Relaxed crystal structures

Nb2V3Si (P63/mmc), relaxed in r2SCAN:
{"group": "P6_3/mmc", "cell": {"a": 4.899, "c": 8.457}, "sites": [["Nb", "4f", "1/3", "2/3", 0.0609], ["V", "6h", 0.8301, 0.6602, 0.25], ["Si", "2a", 0, 0, 0]]}

TaNbV3Ge (P63mc), relaxed in r2SCAN:
{"group": "P6_3mc", "cell": {"a": 4.949, "c": 8.452}, "sites": [["Ta", "2b", "1/3", "2/3", 0.062], ["Nb", "2b", "1/3", "2/3", 0.4381], ["V", "6c", 0.8276, 0.1724, 0.25], ["Ge", "2a", 0, 0, 0.0003]]}

TaVCo2Si2 (Pmn21), relaxed in r2SCAN:
{"group": "Pmn2_1", "cell": {"a": 3.576, "b": 6.066, "c": 6.877}, "sites": [["V", "2a", 0, 0.7762, 0.684], ["Ta", "2a", 0, 0.2669, 0.829], ["Co", "2a", 0, 0.8878, 0.0709], ["Co", "2a", 0, 0.396, 0.4468], ["Si", "2a", 0, 0.5131, 0.131], ["Si", "2a", 0, 0.0335, 0.3871]]}

TaVCo2Si2 (Pmc21), relaxed in r2SCAN:
{"group": "Pmc2_1", "cell": {"a": 3.574, "b": 6.868, "c": 6.075}, "sites": [["V", "2a", 0, 0.4305, 0.024], ["Ta", "2b", 0.5, 0.0754, 0.9807], ["Co", "2a", 0, 0.8122, 0.1483], ["Co", "2b", 0.5, 0.6864, 0.8663], ["Si", "2a", 0, 0.86, 0.778], ["Si", "2b", 0.5, 0.6189, 0.2312]]}

VWFeCoSi2 (Pmc21), relaxed in PBEsol:
{"group": "Pmc2_1", "cell": {"a": 3.548, "b": 6.799, "c": 5.972}, "sites": [["V", "2a", 0, 0.43, 0.024], ["W", "2b", 0.5, 0.0755, 0.9771], ["Fe", "2a", 0, 0.8104, 0.146], ["Co", "2b", 0.5, 0.6878, 0.8589], ["Si", "2a", 0, 0.8671, 0.7744], ["Si", "2b", 0.5, 0.6212, 0.2308]]}

Ta3NbV6Ge2 (P3m1), relaxed in r2SCAN:
{"group": "P3m1", "cell": {"a": 4.957, "c": 8.416}, "sites": [["Ta", "1b", "1/3", "2/3", 0.062], ["Nb", "1b", "1/3", "2/3", 0.4391], ["Ta", "1c", "2/3", "1/3", 0.5632], ["Ta", "1c", "2/3", "1/3", 0.9382], ["V", "3d", 0.8273, 0.1727, 0.25], ["V", "3d", 0.1725, 0.8275, 0.7511], ["Ge", "1a", 0, 0, 0.0008], ["Ge", "1a", 0, 0, 0.5006]]}

Ta2V3Al (P63/mmc), relaxed in PBEsol:
{"group": "P6_3/mmc", "cell": {"a": 4.878, "c": 8.58}, "sites": [["Ta", "4f", "1/3", "2/3", 0.0624], ["V", "6h", 0.8281, 0.6562, 0.25], ["Al", "2a", 0, 0, 0]]}

Ta3V6WGe2 (P3m1), relaxed in PBEsol:
{"group": "P3m1", "cell": {"a": 4.896, "c": 8.318}, "sites": [["Ta", "1b", "1/3", "2/3", 0.062], ["W", "1b", "1/3", "2/3", 0.4328], ["Ta", "1c", "2/3", "1/3", 0.5585], ["Ta", "1c", "2/3", "1/3", 0.9346], ["V", "3d", 0.8279, 0.1721, 0.2491], ["V", "3d", 0.1729, 0.8271, 0.746], ["Ge", "1a", 0, 0, -0.0022], ["Ge", "1a", 0, 0, 0.4982]]}

Ta4V5CrGe2 (Amm2), relaxed in r2SCAN:
{"group": "Amm2", "cell": {"a": 8.338, "b": 4.976, "c": 8.541}, "sites": [["Ta", "4c", 0.1854, 0, 0.3333], ["Ta", "4c", 0.3109, 0, 0.6655], ["Cr", "2a", 0, 0, 0.8267], ["V", "4d", 0, 0.2595, 0.0865], ["V", "2b", 0.5, 0, 0.1714], ["V", "4e", 0.5, 0.2587, 0.9117], ["Ge", "4c", 0.2483, 0, -0.003]]}

HfTa3V6Si2 (P3m1), relaxed in PBEsol:
{"group": "P3m1", "cell": {"a": 4.9, "c": 8.391}, "sites": [["Ta", "1b", "1/3", "2/3", 0.06], ["Hf", "1b", "1/3", "2/3", 0.4393], ["Ta", "1c", "2/3", "1/3", 0.5659], ["Ta", "1c", "2/3", "1/3", 0.9383], ["V", "3d", 0.8287, 0.1713, 0.2476], ["V", "3d", 0.1708, 0.8292, 0.7526], ["Si", "1a", 0, 0, 0], ["Si", "1a", 0, 0, 0.5004]]}

Ta2Nb2V7Ge (P-3m1), relaxed in PBEsol:
{"group": "P-3m1", "cell": {"a": 4.951, "c": 8.277}, "sites": [["Nb", "2d", "1/3", "2/3", 0.0573], ["Ta", "2d", "1/3", "2/3", 0.4367], ["V", "6i", 0.8292, 0.1708, 0.2542], ["Ge", "1a", 0, 0, 0], ["V", "1b", 0, 0, 0.5]]}

Ta2Nb2V7Ge (P-3m1), relaxed in r2SCAN:
{"group": "P-3m1", "cell": {"a": 5.006, "c": 8.292}, "sites": [["Ta", "2d", "1/3", "2/3", 0.0561], ["Nb", "2d", "1/3", "2/3", 0.4357], ["V", "6i", 0.8291, 0.1709, 0.2527], ["Ge", "1a", 0, 0, 0], ["V", "1b", 0, 0, 0.5]]}

Ta2Nb2V7Ge (R-3m), relaxed in r2SCAN:
{"group": "R-3m", "cell": {"a": 4.986, "c": 25.153}, "sites": [["Ge", "3a", 0, 0, 0], ["V", "3b", 0, 0, 0.5], ["Nb", "6c", 0, 0, 0.3141], ["Ta", "6c", 0, 0, 0.1874], ["V", "18h", 0.5003, 0.4997, 0.2481]]}

Ta2Nb2V7Ge (P3m1), relaxed in r2SCAN:
{"group": "P3m1", "cell": {"a": 5, "c": 8.304}, "sites": [["Ta", "1b", "1/3", "2/3", 0.0565], ["Nb", "1b", "1/3", "2/3", 0.4363], ["Ta", "1c", "2/3", "1/3", 0.5635], ["Nb", "1c", "2/3", "1/3", 0.9435], ["V", "3d", 0.8292, 0.1708, 0.2538], ["V", "3d", 0.1709, 0.8291, 0.7463], ["Ge", "1a", 0, 0, 0.0001], ["V", "1a", 0, 0, 0.5002]]}
